Relaxed point defects in SmIr4B4 (P42/n)

Each is one defect in a periodic cell, named by the atoms that it adds and removes. Nearby atoms may have rearranged, and its site needn't be the most stable one. Unless it was free, the lattice is the bulk crystal's, which may come from another functional.

One interstitial H atom (B16HIr16Sm4), relaxed in r2SCAN with the lattice free:
37
Lattice="-0.0072 -0.0027 7.9363 7.6926 -0.0415 19.8339 -0.0167 7.6057 -19.8434" pbc="T T T"
B 0.243 6.904 -15.27
Ir 1.1 7.006 -13.277
B 0.181 6.865 -11.271
Ir 1.111 6.945 -9.324
B 3.147 7.393 -9.322
Ir 3.164 6.49 -7.354
Ir 0.711 4.872 -7.326
B 3.255 7.193 -5.351
B 0.731 4.021 -5.34
Ir 0.701 4.863 -3.362
Ir 3.167 6.497 -3.355
B 0.727 3.958 -1.377
Ir 2.755 4.413 -1.391
B 3.62 4.45 0.593
Sm 1.916 1.91 0.994
Ir 2.788 4.432 2.589
Sm 5.807 5.653 3.055
B 4.149 3.089 3.437
B 3.648 4.463 4.581
Sm 1.991 1.922 4.804
Ir 4.957 3.091 5.449
H 1.605 0.888 6.812
Sm 5.768 5.634 7.009
B 4.059 3.037 7.404
Ir 4.948 3.088 9.385
B 7.002 3.532 9.401
Ir 4.594 1.028 11.394
Ir 6.984 2.698 11.399
B 4.572 0.175 13.372
B 7 3.551 13.372
Ir 4.581 1.016 15.361
Ir 7.012 2.682 15.352
B 4.579 0.176 17.343
Ir 6.619 0.631 17.326
B 7.265 0.578 19.333
Ir 6.609 0.622 21.332
B 7.505 0.65 23.287
